Relaxed structures from a DFT study of Cr on La's site in La2O3 (P-3m1)

They can include metastable forms and reference structures, such as a clean host or a free molecule. Learned potentials proposed many of the starting structures, and made any amorphous part.

A periodic cell (CrLa47O72, charge +1, net moment 2 μB), relaxed in HSE06:
120
Lattice="0 13.5758 0 11.757 -6.7879 0 0 -6.7879 -12.2783" pbc="T T T"
Cr 1.96 -5.652 -11.5
O 5.912 -7.941 -11.438
O 9.821 -7.935 -11.37
O 7.818 -4.547 -11.366
O 11.754 -4.493 -11.366
O 9.765 -1.153 -11.437
O 1.96 -1.087 -11.439
O 5.856 -1.147 -11.37
O 7.859 2.241 -11.366
O 3.923 2.295 -11.366
O 0.437 -4.774 -11.339
O 3.482 -4.774 -11.339
O 1.96 6.167 -11.335
La 7.85 -9.065 -10.746
La 5.832 -5.709 -10.689
La 9.8 -5.66 -10.728
La 0.07 -2.278 -10.697
La 3.85 -2.277 -10.697
La 7.827 -2.277 -10.746
La 11.739 -2.193 -10.697
La 5.877 1.128 -10.728
La 9.845 1.079 -10.689
La 1.96 1.153 -10.74
La 3.938 4.595 -10.697
O 9.958 -10.285 -9.308
O 5.719 -3.497 -9.307
O 1.96 3.601 -9.324
O 7.789 -6.778 -9.227
O 9.835 -3.365 -9.232
O 0.003 -0.047 -9.24
O 3.917 -0.047 -9.24
O 7.888 0.01 -9.227
O 5.841 3.423 -9.232
O 4.22 -6.945 -9.12
O 1.96 -3.045 -9.138
O 11.457 -0.157 -9.119
La 9.822 -7.918 -7.702
La 7.818 -4.551 -7.686
La 3.915 -4.54 -7.733
La 11.725 -4.493 -7.702
La 1.96 -1.132 -7.695
La 5.855 -1.13 -7.702
La 9.787 -1.128 -7.681
La 7.859 2.237 -7.686
La 3.952 2.295 -7.702
La 1.96 5.676 -7.746
La 5.89 5.66 -7.681
La 0.005 9.036 -7.733
O 9.789 -5.657 -7.063
O 7.776 -2.304 -7.062
O 5.888 1.131 -7.063
O 1.96 1.214 -7.094
O 7.901 4.484 -7.062
O 1.96 7.926 -7.096
O 11.728 -9.069 -7.012
O 5.882 -5.629 -6.983
O 3.949 -2.281 -7.012
O 9.795 1.159 -6.983
O 0.02 4.516 -7.011
O 3.899 4.516 -7.011
O 9.79 -7.912 -5.266
O 11.74 -4.526 -5.258
O 5.887 -1.124 -5.265
O 3.936 2.262 -5.258
O 1.96 5.685 -5.277
O 3.904 -4.544 -5.242
O 7.838 -4.525 -5.229
O 1.96 -1.112 -5.227
O 9.77 -1.136 -5.203
O 7.839 2.262 -5.229
O 5.907 5.652 -5.202
O 0.016 9.031 -5.242
La 1.96 1.157 -4.664
La 11.743 -9.065 -4.62
La 5.869 -5.651 -4.576
La 9.786 -5.667 -4.603
La 3.934 -2.277 -4.62
La 7.814 -2.27 -4.593
La 5.891 1.121 -4.603
La 9.808 1.137 -4.576
La 0.012 4.546 -4.618
La 3.907 4.546 -4.618
La 7.863 4.518 -4.593
La 1.96 7.913 -4.601
O 11.74 -6.772 -3.071
O 5.843 -3.362 -3.06
O 3.936 0.015 -3.071
O 1.959 3.397 -3.11
O 9.835 3.426 -3.06
O 9.841 -3.442 -3.029
O 7.771 0.014 -3.02
O 5.836 3.345 -3.029
O 0.02 6.749 -3.038
O 3.9 6.749 -3.038
O 7.907 6.802 -3.02
O 1.96 10.238 -3.044
La 11.715 -4.506 -1.691
La 1.96 -1.169 -1.707
La 3.962 2.282 -1.691
La 5.878 -1.125 -1.552
La 1.96 5.665 -1.554
La 9.799 5.663 -1.552
La 7.865 -4.549 -1.52
La 9.82 -1.144 -1.525
La 7.812 2.238 -1.52
La 11.755 2.291 -1.521
La 5.857 5.643 -1.525
La 3.922 9.079 -1.521
O 1.96 1.134 -1.034
O 7.855 -2.278 -0.899
O 9.801 1.129 -0.886
O 7.822 4.51 -0.899
O 1.96 7.946 -0.892
O 5.876 7.917 -0.887
O 9.87 -5.62 -0.83
O 3.847 -2.218 -0.846
O 5.807 1.168 -0.83
O 0.005 4.45 -0.847
O 3.915 4.45 -0.848
O 0.073 11.358 -0.846

A periodic cell (CrLa47O72, net moment 3 μB), relaxed in HSE06:
120
Lattice="0 13.5758 0 11.757 -6.7879 0 0 -6.7879 -12.2783" pbc="T T T"
O 5.905 -7.942 -11.428
O 9.815 -7.926 -11.383
Cr 1.907 -5.622 -11.436
O 3.625 -4.767 -11.371
O 0.235 -4.651 -11.401
O 7.808 -4.546 -11.37
O 5.845 -1.166 -11.374
O 1.966 -1.102 -11.432
O 9.778 -1.144 -11.433
O 7.852 2.24 -11.377
O 0.002 2.314 -11.372
O 3.919 2.295 -11.368
O 2.026 6.038 -11.376
La 7.852 -9.066 -10.738
La 5.798 -5.698 -10.717
La 9.803 -5.649 -10.73
La 0.05 -2.292 -10.73
La 3.848 -2.338 -10.722
La 7.832 -2.273 -10.742
La 1.955 1.15 -10.738
La 5.872 1.117 -10.727
La 9.858 1.109 -10.725
La 0.031 4.628 -10.725
La 3.906 4.611 -10.725
O 9.897 -10.242 -9.283
O 5.745 -3.484 -9.281
O 1.958 3.567 -9.303
O 7.835 -6.805 -9.196
O 9.798 -3.381 -9.212
O 0.002 0.004 -9.238
O 3.92 -0.012 -9.208
O 7.842 -0.013 -9.216
O 5.891 3.386 -9.193
O 4.195 -6.942 -9.086
O 1.956 -3.095 -9.147
O 11.499 -0.13 -9.144
La 9.807 -7.915 -7.704
La 3.921 -4.548 -7.734
La 7.827 -4.549 -7.694
La 11.731 -4.495 -7.71
La 1.964 -1.132 -7.708
La 5.858 -1.133 -7.699
La 9.792 -1.125 -7.701
La 7.844 2.244 -7.692
La 3.949 2.277 -7.702
La 1.975 5.677 -7.748
La 5.887 5.651 -7.683
La 0.007 9.049 -7.746
O 7.787 -2.297 -7.051
O 1.954 1.201 -7.078
O 1.956 7.929 -7.094
O 11.735 -9.055 -7.025
O 9.795 -5.654 -7.048
O 5.888 -5.636 -6.987
O 3.941 -2.284 -7.014
O 5.885 1.122 -7.035
O 9.798 1.158 -7.007
O 0.021 4.526 -7.023
O 3.9 4.503 -7.007
O 7.894 4.486 -7.034
O 9.791 -7.911 -5.257
O 11.74 -4.515 -5.26
O 1.964 5.687 -5.279
O 0.013 9.047 -5.265
O 3.908 -4.545 -5.246
O 7.84 -4.529 -5.233
O 1.966 -1.114 -5.244
O 5.88 -1.131 -5.242
O 9.779 -1.13 -5.228
O 3.932 2.251 -5.25
O 7.837 2.255 -5.223
O 5.894 5.646 -5.209
La 11.752 -9.051 -4.618
La 5.875 -5.659 -4.583
La 9.794 -5.664 -4.601
La 3.921 -2.28 -4.615
La 7.83 -2.272 -4.6
La 5.885 1.123 -4.592
La 9.815 1.139 -4.594
La 1.949 1.154 -4.645
La 0.015 4.548 -4.622
La 3.902 4.529 -4.609
La 7.855 4.519 -4.592
La 1.951 7.922 -4.608
O 11.741 -6.773 -3.098
O 5.861 -3.392 -3.053
O 3.913 0.015 -3.053
O 1.954 3.414 -3.123
O 9.834 3.42 -3.061
O 0.016 6.79 -3.071
O 1.957 10.218 -3.062
O 9.812 -3.411 -3.049
O 7.808 -0.002 -3.024
O 5.85 3.355 -3.033
O 3.898 6.755 -3.033
O 7.869 6.788 -3.039
La 11.699 -4.487 -1.651
La 1.976 -1.135 -1.644
La 5.887 -1.139 -1.558
La 3.942 2.252 -1.632
La 1.965 5.67 -1.561
La 9.796 5.659 -1.561
La 7.839 -4.546 -1.535
La 9.801 -1.126 -1.542
La 7.818 2.244 -1.529
La 5.856 5.634 -1.532
La 0.001 9.086 -1.532
La 3.92 9.064 -1.53
O 1.913 1.163 -1.017
O 9.827 -5.638 -0.879
O 7.852 -2.279 -0.897
O 3.88 -2.241 -0.882
O 5.839 1.142 -0.869
O 9.805 1.142 -0.886
O 0 4.506 -0.891
O 3.907 4.454 -0.867
O 7.827 4.512 -0.898
O 1.954 7.943 -0.89
O 5.869 7.904 -0.883
O 0.061 11.363 -0.868

A periodic cell (CrLa47O72, charge -1, net moment 4 μB), relaxed in HSE06:
120
Lattice="0 13.5758 0 11.757 -6.7879 0 0 -6.7879 -12.2783" pbc="T T T"
O 11.651 -11.268 -11.371
O 5.908 -7.928 -11.389
O 9.822 -7.942 -11.393
O 7.86 -4.534 -11.397
O 11.755 -4.519 -11.392
O 9.78 -1.16 -11.43
O 1.953 -1.107 -11.422
O 5.868 -1.136 -11.394
O 7.86 2.238 -11.38
O 3.926 2.26 -11.388
O 1.96 5.663 -11.357
O 3.918 -4.517 -11.343
Cr 2.702 -6.079 -11.13
La 7.865 -9.073 -10.735
La 5.903 -5.656 -10.73
La 9.818 -5.672 -10.726
La 0.042 -2.312 -10.73
La 3.883 -2.268 -10.731
La 7.825 -2.273 -10.731
La 1.959 1.143 -10.728
La 5.887 1.115 -10.726
La 9.85 1.095 -10.725
La 3.937 4.517 -10.736
La 0 4.557 -10.73
O 3.818 -6.726 -9.451
O 9.781 -10.173 -9.15
O 7.849 -6.808 -9.209
O 11.731 -6.742 -9.177
O 5.894 -3.381 -9.235
O 9.763 -3.419 -9.192
O 3.913 0.036 -9.214
O 7.795 -0.03 -9.187
O 1.939 3.396 -9.226
O 5.901 3.413 -9.211
O 1.97 -3.104 -9.064
O 11.51 -0.195 -9.069
La 3.84 -4.489 -7.796
La 1.874 5.682 -7.779
La 9.802 -7.916 -7.673
La 7.818 -4.527 -7.694
La 11.738 -4.536 -7.678
La 1.955 -1.13 -7.681
La 5.884 -1.122 -7.685
La 9.792 -1.139 -7.672
La 3.905 2.279 -7.701
La 7.845 2.265 -7.685
La 11.745 2.27 -7.75
La 5.901 5.641 -7.706
O 5.815 -5.665 -7.117
O 3.891 4.58 -7.11
O 1.93 7.92 -7.084
O 11.727 -9.054 -6.999
O 9.774 -5.658 -6.999
O 3.946 -2.259 -7.02
O 7.799 -2.292 -6.997
O 11.754 -2.296 -6.986
O 5.872 1.148 -7.03
O 1.959 1.176 -7.015
O 9.786 1.152 -7.007
O 7.831 4.536 -7.01
O 7.8 -4.552 -5.255
O 3.888 -4.527 -5.303
O 3.925 2.299 -5.275
O 1.937 5.657 -5.264
O 5.869 5.658 -5.28
O 0.002 9.048 -5.271
O 9.799 -7.913 -5.195
O 11.74 -4.541 -5.218
O 1.963 -1.133 -5.228
O 5.876 -1.112 -5.228
O 9.792 -1.134 -5.206
O 7.835 2.272 -5.232
La 5.83 -5.651 -4.633
La 9.776 -5.637 -4.563
La 0.009 -2.275 -4.592
La 3.924 -2.276 -4.607
La 7.825 -2.279 -4.578
La 11.748 -2.28 -4.575
La 1.964 1.143 -4.582
La 5.867 1.146 -4.592
La 9.802 1.137 -4.593
La 3.897 4.546 -4.632
La 7.825 4.534 -4.577
La 1.948 7.917 -4.625
O 5.844 -3.413 -3.098
O 9.728 -3.405 -3.099
O 3.923 0.044 -3.069
O 2.01 3.343 -3.061
O 5.873 3.408 -3.077
O 9.808 3.369 -3.058
O 0.016 6.799 -3.066
O 3.923 6.798 -3.102
O 7.813 6.774 -3.063
O 1.967 10.163 -3.079
O 0.092 0.005 -3.007
O 7.819 0.006 -3.041
La 9.807 -1.155 -1.551
La 1.959 -1.134 -1.558
La 7.856 2.245 -1.556
La 3.932 2.28 -1.555
La 9.799 5.632 -1.56
La 1.96 5.668 -1.563
La 5.88 5.655 -1.557
La 0.006 9.042 -1.551
La 3.927 9.052 -1.559
La 7.854 -4.548 -1.546
La 5.887 -1.119 -1.549
La 0.071 2.201 -1.424
O 9.81 -5.689 -0.922
O 3.93 -2.265 -0.895
O 7.838 -2.279 -0.901
O 5.888 1.138 -0.881
O 9.809 1.107 -0.896
O 0.023 4.507 -0.938
O 3.914 4.532 -0.897
O 7.828 4.511 -0.91
O 1.97 7.928 -0.897
O 5.88 7.918 -0.891
O 0.012 11.309 -0.903
O 2.064 1.082 -0.765

A periodic cell (CrLa47O72, charge +1, net moment 2 μB), relaxed in DD-r2SCAN (22.5% exact exchange):
120
Lattice="0 13.59 0 11.7693 -6.795 0 0 -6.795 -12.2225" pbc="T T T"
O 5.912 -7.946 -11.379
Cr 1.961 -5.659 -11.431
O 9.779 -1.151 -11.379
O 1.961 -1.095 -11.378
O 9.832 -7.943 -11.312
O 0.439 -4.781 -11.275
O 3.482 -4.781 -11.275
O 7.823 -4.552 -11.308
O 11.764 -4.496 -11.307
O 5.858 -1.148 -11.312
O 7.868 2.243 -11.308
O 3.927 2.299 -11.307
O 1.961 6.176 -11.271
La 7.856 -9.073 -10.685
La 9.807 -5.665 -10.672
La 7.834 -2.278 -10.685
La 5.883 1.13 -10.672
La 1.961 1.153 -10.677
La 5.836 -5.712 -10.638
La 0.066 -2.282 -10.645
La 3.855 -2.282 -10.645
La 11.752 -2.196 -10.645
La 9.855 1.083 -10.638
La 3.938 4.599 -10.645
O 9.95 -10.284 -9.262
O 5.74 -3.489 -9.262
O 1.961 3.582 -9.276
O 7.795 -6.79 -9.187
O 9.839 -3.364 -9.191
O 0.007 -0.045 -9.197
O 3.914 -0.045 -9.196
O 7.895 0.005 -9.187
O 5.852 3.43 -9.191
O 4.2 -6.941 -9.069
O 1.96 -3.076 -9.083
O 11.49 -0.147 -9.069
La 9.829 -7.929 -7.673
La 7.823 -4.552 -7.659
La 3.909 -4.548 -7.706
La 11.74 -4.498 -7.675
La 1.961 -1.135 -7.66
La 5.862 -1.134 -7.673
La 7.867 2.243 -7.659
La 3.95 2.297 -7.675
La 1.961 5.69 -7.718
La 0.012 9.042 -7.706
La 9.797 -1.129 -7.646
La 5.894 5.666 -7.646
O 1.961 1.21 -7.061
O 1.961 7.933 -7.05
O 11.738 -9.078 -6.984
O 9.799 -5.662 -7.039
O 5.886 -5.634 -6.958
O 3.952 -2.283 -6.984
O 7.786 -2.303 -7.03
O 5.892 1.133 -7.039
O 9.804 1.161 -6.958
O 0.02 4.52 -6.984
O 3.902 4.52 -6.984
O 7.904 4.492 -7.03
O 9.798 -7.92 -5.235
O 3.909 -4.548 -5.213
O 7.845 -4.53 -5.202
O 11.752 -4.531 -5.227
O 1.961 -1.118 -5.194
O 5.892 -1.125 -5.235
O 9.782 -1.136 -5.176
O 3.939 2.264 -5.227
O 7.846 2.265 -5.202
O 1.961 5.69 -5.244
O 5.908 5.659 -5.176
O 0.013 9.042 -5.213
La 11.752 -9.076 -4.594
La 9.794 -5.672 -4.581
La 3.938 -2.281 -4.594
La 7.825 -2.272 -4.563
La 5.896 1.123 -4.581
La 1.961 1.156 -4.634
La 7.865 4.523 -4.563
La 0.011 4.55 -4.592
La 3.91 4.55 -4.592
La 1.961 7.924 -4.568
La 5.874 -5.656 -4.55
La 9.816 1.139 -4.55
O 11.756 -6.78 -3.054
O 3.934 0.015 -3.054
O 1.961 3.396 -3.088
O 5.852 -3.368 -3.04
O 9.841 -3.437 -3.019
O 7.785 0.013 -3.006
O 5.849 3.358 -3.019
O 9.838 3.427 -3.04
O 0.017 6.76 -3.018
O 3.904 6.76 -3.018
O 7.905 6.808 -3.006
O 1.961 10.235 -3.03
La 11.73 -4.513 -1.686
La 1.961 -1.166 -1.702
La 3.96 2.282 -1.686
La 7.869 -4.55 -1.518
La 5.881 -1.127 -1.549
La 9.826 -1.144 -1.525
La 7.822 2.245 -1.518
La 11.768 2.289 -1.518
La 1.961 5.669 -1.548
La 5.864 5.651 -1.525
La 9.809 5.668 -1.549
La 3.923 9.084 -1.518
O 1.961 1.135 -1.018
O 7.859 -2.278 -0.896
O 9.809 1.131 -0.883
O 7.832 4.517 -0.896
O 1.961 7.95 -0.886
O 5.881 7.926 -0.883
O 9.88 -5.624 -0.831
O 3.848 -2.22 -0.845
O 5.81 1.171 -0.831
O 0.003 4.452 -0.845
O 3.918 4.452 -0.845
O 0.073 11.37 -0.845

A periodic cell (CrLa47O72, net moment 3 μB), relaxed in DD-r2SCAN (22.5% exact exchange):
120
Lattice="0 13.59 0 11.7693 -6.795 0 0 -6.795 -12.2225" pbc="T T T"
O 5.906 -7.944 -11.374
Cr 1.915 -5.63 -11.359
O 1.967 -1.11 -11.371
O 9.794 -1.141 -11.374
O 9.825 -7.934 -11.326
O 3.627 -4.767 -11.307
O 0.235 -4.658 -11.333
O 7.817 -4.548 -11.315
O 5.852 -1.162 -11.319
O 7.861 2.245 -11.322
O 0.002 2.314 -11.313
O 3.923 2.298 -11.312
O 2.022 6.045 -11.31
La 7.856 -9.07 -10.681
La 5.808 -5.699 -10.665
La 9.811 -5.655 -10.675
La 0.046 -2.296 -10.675
La 3.858 -2.335 -10.668
La 7.841 -2.272 -10.684
La 1.959 1.148 -10.678
La 5.879 1.122 -10.673
La 9.865 1.114 -10.672
La 0.03 4.628 -10.67
La 3.911 4.614 -10.671
O 1.962 3.547 -9.252
O 9.893 -10.244 -9.237
O 7.834 -6.808 -9.164
O 5.77 -3.472 -9.236
O 9.812 -3.376 -9.175
O 0.005 -0.003 -9.193
O 3.919 -0.018 -9.174
O 7.857 -0.01 -9.179
O 5.891 3.403 -9.161
O 1.959 -3.129 -9.092
O 11.536 -0.118 -9.09
O 4.178 -6.936 -9.04
La 9.819 -7.925 -7.675
La 3.915 -4.554 -7.71
La 7.831 -4.549 -7.667
La 11.747 -4.499 -7.682
La 1.965 -1.135 -7.674
La 5.864 -1.135 -7.672
La 9.804 -1.125 -7.666
La 3.947 2.284 -7.675
La 7.856 2.251 -7.665
La 1.975 5.691 -7.72
La 0.015 9.052 -7.72
La 5.891 5.661 -7.65
O 11.747 -9.066 -6.997
O 9.804 -5.658 -7.025
O 5.893 -5.638 -6.963
O 3.946 -2.284 -6.987
O 7.798 -2.294 -7.022
O 5.89 1.128 -7.016
O 1.957 1.197 -7.048
O 9.807 1.16 -6.98
O 0.021 4.529 -6.995
O 3.904 4.51 -6.98
O 7.898 4.496 -7.006
O 1.959 7.936 -7.05
O 9.802 -7.918 -5.227
O 3.912 -4.547 -5.219
O 7.848 -4.531 -5.207
O 11.753 -4.522 -5.23
O 1.966 -1.118 -5.214
O 5.885 -1.129 -5.215
O 9.792 -1.129 -5.2
O 3.935 2.256 -5.222
O 7.845 2.261 -5.2
O 1.965 5.69 -5.245
O 5.898 5.656 -5.183
O 0.012 9.056 -5.235
La 11.764 -9.064 -4.592
La 5.879 -5.66 -4.558
La 9.802 -5.667 -4.578
La 3.927 -2.282 -4.589
La 7.839 -2.271 -4.572
La 5.891 1.128 -4.571
La 9.823 1.143 -4.568
La 1.953 1.152 -4.616
La 3.908 4.536 -4.582
La 7.86 4.526 -4.564
La 0.013 4.551 -4.594
La 1.955 7.931 -4.577
O 11.761 -6.78 -3.073
O 1.957 3.409 -3.097
O 5.867 -3.392 -3.041
O 9.818 -3.41 -3.039
O 3.913 0.017 -3.041
O 7.819 0.003 -3.016
O 5.863 3.368 -3.026
O 9.839 3.421 -3.046
O 0.013 6.795 -3.047
O 3.905 6.769 -3.02
O 7.874 6.797 -3.026
O 1.958 10.22 -3.046
La 11.719 -4.497 -1.642
La 1.975 -1.132 -1.636
La 5.89 -1.137 -1.557
La 3.94 2.257 -1.626
La 1.965 5.674 -1.556
La 9.808 5.667 -1.557
La 7.847 -4.545 -1.535
La 9.811 -1.126 -1.542
La 7.829 2.251 -1.53
La 5.865 5.645 -1.533
La 0.002 9.09 -1.528
La 3.922 9.073 -1.529
O 1.921 1.162 -0.996
O 9.837 -5.642 -0.878
O 7.857 -2.276 -0.898
O 3.882 -2.242 -0.88
O 5.845 1.149 -0.87
O 9.814 1.143 -0.885
O -0.001 4.507 -0.887
O 3.913 4.462 -0.866
O 7.838 4.521 -0.897
O 1.957 7.946 -0.886
O 5.876 7.916 -0.884
O 0.06 11.372 -0.866

A periodic cell (CrLa47O72, charge -1, net moment 4 μB), relaxed in DD-r2SCAN (22.5% exact exchange):
120
Lattice="0 13.59 0 11.7693 -6.795 0 0 -6.795 -12.2225" pbc="T T T"
O 9.799 -1.158 -11.379
O 1.964 -1.109 -11.369
O 11.684 -11.284 -11.311
O 5.916 -7.933 -11.328
O 9.838 -7.947 -11.342
O 3.924 -4.524 -11.282
O 7.874 -4.536 -11.343
O 5.882 -1.135 -11.34
O 7.875 2.244 -11.328
O 0.004 2.273 -11.34
O 3.936 2.262 -11.333
O 1.967 5.673 -11.297
Cr 2.696 -6.077 -11.069
La 7.881 -9.079 -10.683
La 5.917 -5.657 -10.676
La 9.834 -5.677 -10.676
La 0.05 -2.313 -10.678
La 3.895 -2.27 -10.677
La 7.843 -2.27 -10.68
La 1.966 1.142 -10.675
La 5.901 1.12 -10.674
La 9.869 1.1 -10.673
La 3.944 4.52 -10.681
La 0.005 4.563 -10.68
O 3.821 -6.731 -9.392
O 7.868 -6.809 -9.173
O 5.908 -3.381 -9.195
O 9.786 -3.414 -9.154
O 3.924 0.029 -9.172
O 7.82 -0.027 -9.151
O 1.949 3.397 -9.189
O 5.91 3.41 -9.173
O 9.796 -10.18 -9.121
O 11.757 -6.755 -9.143
O 1.975 -3.121 -9.025
O 11.539 -0.177 -9.029
La 3.851 -4.498 -7.771
La 1.889 5.696 -7.755
La 7.837 -4.529 -7.666
La 11.76 -4.534 -7.652
La 1.963 -1.129 -7.652
La 5.895 -1.125 -7.659
La 3.918 2.281 -7.675
La 7.862 2.268 -7.66
La 5.911 5.651 -7.683
La 0.004 9.063 -7.733
La 9.821 -7.924 -7.648
La 9.809 -1.138 -7.642
O 5.833 -5.669 -7.092
O 3.904 4.583 -7.086
O 11.746 -9.064 -6.976
O 9.796 -5.662 -6.977
O 3.955 -2.261 -6.995
O 7.816 -2.291 -6.971
O 5.886 1.148 -7.007
O 1.968 1.176 -6.99
O 9.804 1.156 -6.983
O 0.006 4.501 -6.962
O 7.845 4.543 -6.99
O 1.942 7.929 -7.049
O 3.903 -4.532 -5.275
O 5.882 5.665 -5.257
O 9.815 -7.92 -5.172
O 7.821 -4.553 -5.227
O 11.763 -4.543 -5.197
O 1.971 -1.133 -5.202
O 5.889 -1.114 -5.203
O 9.81 -1.134 -5.179
O 3.937 2.3 -5.249
O 7.85 2.277 -5.209
O 1.95 5.664 -5.237
O 0.011 9.058 -5.245
La 5.849 -5.656 -4.61
La 0.014 -2.279 -4.57
La 3.934 -2.278 -4.583
La 7.841 -2.277 -4.553
La 1.973 1.144 -4.56
La 5.883 1.147 -4.569
La 9.821 1.141 -4.571
La 7.84 4.54 -4.556
La 3.911 4.55 -4.609
La 1.959 7.927 -4.6
La 9.8 -5.643 -4.538
La 0.001 4.514 -4.55
O 5.862 -3.412 -3.081
O 9.76 -3.407 -3.08
O 3.934 0.038 -3.055
O 5.885 3.411 -3.067
O 9.825 3.376 -3.052
O 0.022 6.806 -3.054
O 3.938 6.803 -3.084
O 7.827 6.786 -3.054
O 1.978 10.176 -3.066
O 0.088 0.01 -3.003
O 7.832 0.007 -3.035
O 2.014 3.35 -3.048
La 9.826 -1.155 -1.554
La 1.969 -1.134 -1.557
La 3.942 2.282 -1.551
La 7.869 2.251 -1.558
La 9.816 5.643 -1.564
La 1.97 5.674 -1.564
La 5.891 5.664 -1.558
La 0.013 9.053 -1.553
La 3.937 9.061 -1.558
La 7.868 -4.55 -1.547
La 5.897 -1.12 -1.547
La 0.079 2.207 -1.427
O 9.828 -5.691 -0.924
O 3.939 -2.266 -0.893
O 7.852 -2.277 -0.904
O 5.899 1.141 -0.881
O 9.824 1.112 -0.901
O 0.03 4.514 -0.937
O 3.926 4.535 -0.897
O 7.844 4.518 -0.915
O 1.978 7.936 -0.899
O 5.894 7.928 -0.891
O 0.019 11.323 -0.907
O 2.073 1.082 -0.767

A periodic cell (CrLa47O72, charge +1, net moment 2 μB), relaxed in r2SCAN:
120
Lattice="0 13.632 0 11.8057 -6.816 0 0 -6.816 -12.2535" pbc="T T T"
Cr 1.967 -5.676 -11.454
O 5.928 -7.97 -11.407
O 9.811 -1.154 -11.407
O 1.967 -1.1 -11.406
O 9.862 -7.968 -11.342
O 0.433 -4.791 -11.3
O 3.5 -4.791 -11.3
O 7.848 -4.566 -11.337
O 11.8 -4.511 -11.336
O 5.877 -1.152 -11.342
O 7.891 2.25 -11.337
O 3.939 2.305 -11.336
O 1.967 6.187 -11.295
La 7.88 -9.101 -10.71
La 5.855 -5.729 -10.664
La 9.838 -5.683 -10.698
La 0.064 -2.289 -10.67
La 3.869 -2.289 -10.671
La 7.859 -2.285 -10.71
La 11.789 -2.204 -10.671
La 5.901 1.133 -10.698
La 9.884 1.087 -10.664
La 1.967 1.156 -10.702
La 3.95 4.612 -10.671
O 9.979 -10.315 -9.286
O 5.76 -3.499 -9.286
O 1.967 3.592 -9.3
O 7.818 -6.81 -9.211
O 9.87 -3.374 -9.215
O 0.007 -0.048 -9.221
O 3.926 -0.048 -9.221
O 7.921 0.006 -9.211
O 5.869 3.443 -9.215
O 4.214 -6.963 -9.09
O 1.967 -3.085 -9.103
O 11.525 -0.147 -9.09
La 9.859 -7.954 -7.695
La 3.921 -4.563 -7.731
La 7.847 -4.566 -7.68
La 11.777 -4.512 -7.696
La 1.967 -1.139 -7.681
La 5.88 -1.138 -7.695
La 9.827 -1.132 -7.667
La 3.962 2.304 -7.696
La 7.892 2.25 -7.68
La 1.967 5.708 -7.743
La 5.912 5.684 -7.667
La 0.012 9.07 -7.731
O 9.829 -5.68 -7.057
O 5.91 1.136 -7.057
O 1.967 1.213 -7.078
O 1.967 7.958 -7.071
O 11.774 -9.107 -7.002
O 5.904 -5.65 -6.975
O 3.965 -2.291 -7.002
O 7.811 -2.31 -7.047
O 9.834 1.166 -6.975
O 0.021 4.533 -7.002
O 3.913 4.533 -7.002
O 7.928 4.506 -7.047
O 1.967 5.707 -5.259
O 9.829 -7.944 -5.248
O 3.92 -4.563 -5.228
O 7.869 -4.544 -5.215
O 11.788 -4.545 -5.241
O 1.967 -1.121 -5.207
O 5.91 -1.128 -5.248
O 9.812 -1.139 -5.187
O 3.951 2.271 -5.241
O 7.87 2.272 -5.215
O 5.927 5.677 -5.187
O 0.013 9.069 -5.228
La 11.788 -9.105 -4.604
La 5.892 -5.672 -4.56
La 9.824 -5.689 -4.591
La 3.951 -2.289 -4.604
La 7.849 -2.279 -4.572
La 5.915 1.127 -4.591
La 9.847 1.144 -4.56
La 1.967 1.159 -4.644
La 7.89 4.537 -4.572
La 0.012 4.564 -4.602
La 3.921 4.564 -4.602
La 1.967 7.948 -4.579
O 11.792 -6.8 -3.06
O 5.869 -3.379 -3.05
O 3.947 0.016 -3.06
O 1.967 3.408 -3.097
O 9.87 3.437 -3.05
O 9.871 -3.449 -3.025
O 7.808 0.013 -3.013
O 5.868 3.367 -3.025
O 0.019 6.782 -3.026
O 3.914 6.782 -3.026
O 7.931 6.829 -3.013
O 1.967 10.265 -3.036
La 11.766 -4.527 -1.69
La 1.967 -1.17 -1.706
La 3.973 2.289 -1.69
La 5.899 -1.129 -1.555
La 1.967 5.687 -1.555
La 9.84 5.687 -1.555
La 7.893 -4.565 -1.525
La 9.856 -1.148 -1.531
La 7.846 2.251 -1.525
La 5.883 5.668 -1.531
La -0.001 9.112 -1.524
La 3.934 9.112 -1.524
O 1.967 1.138 -1.024
O 7.882 -2.285 -0.898
O 9.84 1.134 -0.886
O 7.857 4.531 -0.898
O 5.899 7.95 -0.886
O 1.967 7.974 -0.887
O 9.91 -5.642 -0.833
O 3.861 -2.228 -0.847
O 5.829 1.174 -0.833
O 0.003 4.467 -0.848
O 3.931 4.467 -0.848
O 0.073 11.404 -0.847
